Relaxed surfaces of Mg2FeIr5B2 (P4/mbm)

Miller indices refer to the conventional cell with roughly a = 9.5 Å, c = 2.9 Å. A slab's termination, or an adsorbate's site, needn't be the most stable one. Unless it was free, the lattice is the bulk crystal's, which may come from another functional.

A (110) slab (8 B, 4 Fe, 20 Ir and 8 Mg atoms, net moment 0.1 μB), relaxed in RPBE:
40
Lattice="2.946 0 0 0 13.4294 0 0 0 27.7454" pbc="T T F"
Fe 0 6.609 7.248
B 0 3.212 8.228
Ir 1.473 4.751 8.232
Mg 0 10.189 8.24
Ir 1.473 1.778 8.383
Ir 1.473 7.692 9.016
Ir 1.473 12.626 9.09
B 0 11.837 10.393
B 0 8.415 10.476
Ir 1.473 10.095 10.51
Ir 1.473 3.346 10.58
Mg 0 5.721 10.559
Mg 0 0.999 10.711
Ir 1.473 7.706 11.932
Ir 1.473 12.405 11.989
B 0 3.373 12.128
Ir 1.473 4.798 12.948
Mg 0 10.079 12.866
Ir 1.473 1.943 12.989
Fe 0 0.005 13.881
Fe 0 6.72 13.864
Ir 1.473 8.658 14.757
Ir 1.473 11.513 14.797
Mg 0 3.365 14.879
B 0 10.087 15.618
Ir 1.473 0.992 15.814
Ir 1.473 5.691 15.756
Mg 0 7.714 17.034
Ir 1.473 3.381 17.236
Ir 1.473 10.06 17.165
Mg 0 12.436 17.186
B 0 1.7 17.269
B 0 5.122 17.353
Ir 1.473 0.977 18.73
Ir 1.473 5.911 18.655
Ir 1.473 8.493 19.363
Mg 0 3.475 19.506
B 0 9.926 19.517
Ir 1.473 11.466 19.513
Fe 0 13.324 20.497

A (110) slab with S added as an adsorbate (16 B, 8 Fe, 40 Ir, 16 Mg and 1 S atoms, net moment 0.2 μB), relaxed in RPBE with the first 54 atoms held:
81
Lattice="5.8919 0 0 0 13.4294 0 0 0 27.7454" pbc="T T F"
Fe 0 6.609 5.998
Fe 2.946 6.609 5.998
B 0 3.212 6.978
B 2.946 3.212 6.978
Ir 1.473 4.751 6.982
Ir 4.419 4.751 6.982
Mg 0 10.189 6.99
Mg 2.946 10.189 6.99
Ir 1.473 1.778 7.133
Ir 4.419 1.778 7.133
Ir 1.473 7.692 7.766
Ir 4.419 7.692 7.766
Ir 1.473 12.626 7.84
Ir 4.419 12.626 7.84
B 0 11.837 9.143
B 2.946 11.837 9.143
B 0 8.415 9.226
B 2.946 8.415 9.226
Ir 1.473 3.346 9.33
Ir 4.419 3.346 9.33
Mg 0 5.721 9.309
Mg 2.946 5.721 9.309
Ir 1.473 10.095 9.26
Ir 4.419 10.095 9.26
Mg 0 0.999 9.461
Mg 2.946 0.999 9.461
Ir 1.473 7.706 10.682
Ir 4.419 7.706 10.682
Ir 1.473 12.405 10.739
Ir 4.419 12.405 10.739
B 0 3.373 10.878
B 2.946 3.373 10.878
Mg 0 10.079 11.616
Mg 2.946 10.079 11.616
Ir 1.473 1.943 11.739
Ir 4.419 1.943 11.739
Ir 1.473 4.798 11.698
Ir 4.419 4.798 11.698
Fe 0 0.005 12.631
Fe 2.946 0.005 12.631
Fe 0 6.72 12.614
Fe 2.946 6.72 12.614
Ir 1.473 8.658 13.507
Ir 4.419 8.658 13.507
Ir 1.473 11.513 13.547
Ir 4.419 11.513 13.547
Mg 0 3.365 13.629
Mg 2.946 3.365 13.629
B 0 10.087 14.368
B 2.946 10.087 14.368
Ir 1.473 5.691 14.506
Ir 4.419 5.691 14.506
Ir 1.473 0.992 14.564
Ir 4.419 0.992 14.564
Mg 0 7.718 15.763
Mg 2.946 7.718 15.763
Ir 1.473 10.056 15.915
Ir 4.419 10.053 15.911
Mg 0.005 12.42 15.928
Mg 2.941 12.42 15.928
B 2.947 1.707 16.001
B 5.891 1.707 16.001
Ir 1.473 3.389 16.011
Ir 4.419 3.379 16.019
B 2.948 5.118 16.096
B 5.89 5.118 16.096
Ir 1.473 0.948 17.401
Ir 4.419 0.913 17.416
Ir 1.473 5.941 17.401
Ir 4.419 5.937 17.414
Ir 1.473 8.489 18.115
Ir 4.419 8.496 18.102
B 0.004 9.959 18.248
B 2.942 9.959 18.248
Mg 0.012 3.539 18.296
Mg 2.934 3.539 18.296
Ir 1.473 11.477 18.273
Ir 4.419 11.488 18.254
Fe 3.029 13.38 19.305
Fe 5.809 13.38 19.305
S 1.473 1.719 19.828

A (110) slab with S added as an adsorbate (16 B, 8 Fe, 40 Ir, 16 Mg and 1 S atoms, net moment 0.2 μB), relaxed in RPBE with the first 54 atoms held:
81
Lattice="5.8919 0 0 0 13.4294 0 0 0 27.7454" pbc="T T F"
Fe 0 6.609 5.998
Fe 2.946 6.609 5.998
B 0 3.212 6.978
B 2.946 3.212 6.978
Ir 1.473 4.751 6.982
Ir 4.419 4.751 6.982
Mg 0 10.189 6.99
Mg 2.946 10.189 6.99
Ir 1.473 1.778 7.133
Ir 4.419 1.778 7.133
Ir 1.473 7.692 7.766
Ir 4.419 7.692 7.766
Ir 1.473 12.626 7.84
Ir 4.419 12.626 7.84
B 0 11.837 9.143
B 2.946 11.837 9.143
B 0 8.415 9.226
B 2.946 8.415 9.226
Ir 1.473 3.346 9.33
Ir 4.419 3.346 9.33
Mg 0 5.721 9.309
Mg 2.946 5.721 9.309
Ir 1.473 10.095 9.26
Ir 4.419 10.095 9.26
Mg 0 0.999 9.461
Mg 2.946 0.999 9.461
Ir 1.473 7.706 10.682
Ir 4.419 7.706 10.682
Ir 1.473 12.405 10.739
Ir 4.419 12.405 10.739
B 0 3.373 10.878
B 2.946 3.373 10.878
Mg 0 10.079 11.616
Mg 2.946 10.079 11.616
Ir 1.473 1.943 11.739
Ir 4.419 1.943 11.739
Ir 1.473 4.798 11.698
Ir 4.419 4.798 11.698
Fe 0 0.005 12.631
Fe 2.946 0.005 12.631
Fe 0 6.72 12.614
Fe 2.946 6.72 12.614
Ir 1.473 8.658 13.507
Ir 4.419 8.658 13.507
Ir 1.473 11.513 13.547
Ir 4.419 11.513 13.547
Mg 0 3.365 13.629
Mg 2.946 3.365 13.629
B 0 10.087 14.368
B 2.946 10.087 14.368
Ir 1.473 5.691 14.506
Ir 4.419 5.691 14.506
Ir 1.473 0.992 14.564
Ir 4.419 0.992 14.564
Mg 0.004 7.718 15.77
Mg 2.942 7.718 15.77
Ir 1.473 10.087 15.94
Ir 4.419 10.066 15.913
B 0.009 1.694 16.016
B 2.937 1.694 16.016
Ir 1.473 3.382 15.983
Ir 4.419 3.38 15.982
Mg 0.005 12.44 15.984
Mg 2.941 12.44 15.984
B 2.948 5.098 16.087
B 5.889 5.098 16.087
Ir 1.473 5.903 17.396
Ir 4.419 5.912 17.401
Ir 1.473 1.001 17.474
Ir 4.419 0.99 17.472
B 0.012 9.936 18.032
B 2.934 9.936 18.032
Ir 1.473 8.423 18.106
Ir 4.419 8.46 18.079
Ir 4.419 11.478 18.237
Mg 2.948 3.447 18.254
Mg 5.89 3.447 18.254
Ir 1.473 11.429 18.346
Fe 3.049 13.389 19.337
Fe 5.788 13.389 19.337
S 1.473 12.411 20.614

A (110) slab (16 B, 8 Fe, 40 Ir and 16 Mg atoms, net moment 0.6 μB), relaxed in RPBE with the first 54 atoms held:
80
Lattice="5.8919 0 0 0 13.4294 0 0 0 27.7454" pbc="T T F"
Fe 0 6.609 5.998
Fe 2.946 6.609 5.998
B 0 3.212 6.978
B 2.946 3.212 6.978
Ir 1.473 4.751 6.982
Ir 4.419 4.751 6.982
Mg 0 10.189 6.99
Mg 2.946 10.189 6.99
Ir 1.473 1.778 7.133
Ir 4.419 1.778 7.133
Ir 1.473 7.692 7.766
Ir 4.419 7.692 7.766
Ir 1.473 12.626 7.84
Ir 4.419 12.626 7.84
B 0 11.837 9.143
B 2.946 11.837 9.143
B 0 8.415 9.226
B 2.946 8.415 9.226
Ir 1.473 3.346 9.33
Ir 4.419 3.346 9.33
Mg 0 5.721 9.309
Mg 2.946 5.721 9.309
Ir 1.473 10.095 9.26
Ir 4.419 10.095 9.26
Mg 0 0.999 9.461
Mg 2.946 0.999 9.461
Ir 1.473 7.706 10.682
Ir 4.419 7.706 10.682
Ir 1.473 12.405 10.739
Ir 4.419 12.405 10.739
B 0 3.373 10.878
B 2.946 3.373 10.878
Mg 0 10.079 11.616
Mg 2.946 10.079 11.616
Ir 1.473 1.943 11.739
Ir 4.419 1.943 11.739
Ir 1.473 4.798 11.698
Ir 4.419 4.798 11.698
Fe 0 0.005 12.631
Fe 2.946 0.005 12.631
Fe 0 6.72 12.614
Fe 2.946 6.72 12.614
Ir 1.473 8.658 13.507
Ir 4.419 8.658 13.507
Ir 1.473 11.513 13.547
Ir 4.419 11.513 13.547
Mg 0 3.365 13.629
Mg 2.946 3.365 13.629
B 0 10.087 14.368
B 2.946 10.087 14.368
Ir 1.473 5.691 14.506
Ir 4.419 5.691 14.506
Ir 1.473 0.992 14.564
Ir 4.419 0.992 14.564
Mg 0 7.715 15.765
Mg 2.946 7.715 15.765
Ir 1.473 10.058 15.913
Ir 4.419 10.058 15.913
Mg 0 12.435 15.942
Mg 2.946 12.435 15.942
B 0 1.699 16.013
B 2.946 1.699 16.013
Ir 1.473 3.382 15.988
Ir 4.419 3.382 15.988
B 0 5.109 16.091
B 2.946 5.109 16.091
Ir 1.473 5.921 17.403
Ir 4.419 5.921 17.403
Ir 1.473 0.989 17.481
Ir 4.419 0.988 17.481
Ir 1.473 8.468 18.105
Ir 4.419 8.468 18.105
B 0 9.933 18.201
B 2.946 9.933 18.201
Mg 0 3.473 18.253
Mg 2.946 3.473 18.253
Ir 1.473 11.462 18.263
Ir 4.419 11.462 18.263
Fe 0 13.324 19.237
Fe 2.946 13.324 19.237
